Relaxed structures: R-3m Ba2PCl(10-14) on P42/mnm SnO2(100)

1 cell of Ba2PCl(10-14) on 3 of SnO2(100), with [1-210] along [010]; the film is strained by +4.8% and +2.3% in the plane and −1.1% along its normal. The learned potential PET-MAD placed the film on the substrate, for up to three pairs of terminations. DFT then relaxed up to 6 Å on each side of the interface, with the rest of the substrate held and the rest of the film rigid, and the same atoms of each slab alone.

The interface (14 Ba, 7 Cl, 48 O, 7 P and 24 Sn atoms), relaxed in r2SCAN+rVV10:
100
Lattice="0 4.7519 0 -9.6145 0 0 0 0 53.76" pbc="T T F"
O -6.41 1.725 6.759
O -3.206 1.725 6.759
O -0.001 1.725 6.759
Sn -8.013 2.321 7.794
Sn -4.808 2.321 7.794
Sn -1.603 2.321 7.794
O -6.41 3.425 8.653
O -3.205 3.425 8.653
O 0 3.425 8.653
O -8.013 0.973 9.311
O -4.809 0.973 9.311
O -1.604 0.973 9.311
Sn -6.411 0.005 10.196
Sn -3.206 0.005 10.196
Sn -0.001 0.005 10.196
O -8.013 3.822 11.103
O -4.809 3.822 11.103
O -1.604 3.822 11.103
O -6.41 1.451 11.655
O -3.205 1.451 11.655
O 0 1.451 11.655
Sn -8.012 2.376 12.567
Sn -4.807 2.376 12.567
Sn -1.602 2.376 12.567
O -6.41 3.3 13.491
O -3.205 3.3 13.491
O 0 3.3 13.491
O -8.012 0.923 14.02
O -4.807 0.923 14.02
O -1.602 0.923 14.02
Sn -6.41 0 14.943
Sn -3.205 0 14.943
Sn 0 0 14.943
O -8.012 3.828 15.867
O -4.807 3.828 15.867
O -1.602 3.828 15.867
O -6.41 1.452 16.396
O -3.205 1.452 16.396
O 0 1.452 16.396
Sn -8.012 2.376 17.32
Sn -4.807 2.376 17.32
Sn -1.602 2.376 17.32
O -6.41 3.3 18.243
O -3.205 3.3 18.243
O 0 3.3 18.243
O -8.012 0.923 18.772
O -4.807 0.923 18.772
O -1.602 0.923 18.772
Sn -6.41 0 19.695
Sn -3.205 0 19.695
Sn 0 0 19.695
O -1.607 3.804 20.547
O -8 3.809 20.602
O -4.814 3.811 20.614
O -9.578 1.397 21.184
O -6.402 1.447 21.207
O -3.248 1.407 21.184
Sn -1.609 2.344 21.946
Sn -7.966 2.42 22.123
Sn -4.842 2.415 22.148
O -0.052 3.368 22.794
O -3.152 3.366 22.854
O -6.403 3.421 23.071
O -1.607 1.1 23.574
O -8.031 1.079 23.673
O -4.774 1.081 23.725
Sn -0.018 4.71 24.243
Sn -3.167 4.7 24.327
Sn -6.442 0.032 24.808
O -8.217 3.748 25.244
O -4.627 3.818 25.34
O -1.555 4.059 25.415
P -6.701 0.878 27.286
Ba -9.209 3.148 27.46
Ba -4.442 3.187 27.664
Cl -2.185 1.02 27.947
Ba -6.94 0.823 30.549
P -9.025 3.217 30.767
Ba -1.584 0.83 30.946
Cl -4.383 3.3 30.881
Cl -6.631 0.856 34.04
P -1.823 0.855 34.04
Ba -9.267 3.206 33.973
Ba -3.994 3.258 34.104
Ba -2.117 0.83 37.198
Ba -6.459 0.882 37.33
Cl -9.096 3.232 37.265
P -4.288 3.231 37.266
Ba -4.582 3.206 40.424
P -6.752 0.855 40.491
Cl -1.946 0.856 40.491
Ba -8.924 3.258 40.556
Ba -7.007 0.864 43.663
P -9.177 3.238 43.731
Ba -1.72 0.867 43.767
Cl -4.352 3.232 43.752
Ba -9.431 3.241 46.833
Cl -6.664 0.855 46.878
P -2.007 0.869 46.867
Ba -4.023 3.25 46.932

The strained slab of R-3m Ba2PCl(10-14) alone (14 Ba, 7 Cl and 7 P atoms), relaxed in r2SCAN+rVV10:
28
Lattice="0 4.7519 0 -9.6145 0 0 0 0 33.6" pbc="T T F"
P -6.536 0.866 7.215
Cl -1.911 0.888 7.191
Ba -8.727 3.239 7.228
Ba -4.498 3.24 7.152
Ba -6.833 0.865 10.315
P -9.008 3.241 10.347
Cl -4.205 3.246 10.327
Ba -1.563 0.865 10.402
Ba -9.249 3.219 13.511
Cl -6.613 0.869 13.579
P -1.805 0.868 13.579
Ba -3.976 3.271 13.643
Ba -2.099 0.843 16.737
Cl -9.078 3.245 16.804
P -4.27 3.244 16.805
Ba -6.441 0.895 16.869
P -6.734 0.868 20.03
Cl -1.928 0.869 20.03
Ba -4.564 3.219 19.963
Ba -8.906 3.271 20.095
Ba -6.988 0.877 23.201
Ba -1.702 0.881 23.306
Cl -4.334 3.245 23.291
P -9.159 3.251 23.27
Cl -6.646 0.869 26.417
P -1.989 0.882 26.406
Ba -9.413 3.254 26.371
Ba -4.005 3.263 26.471
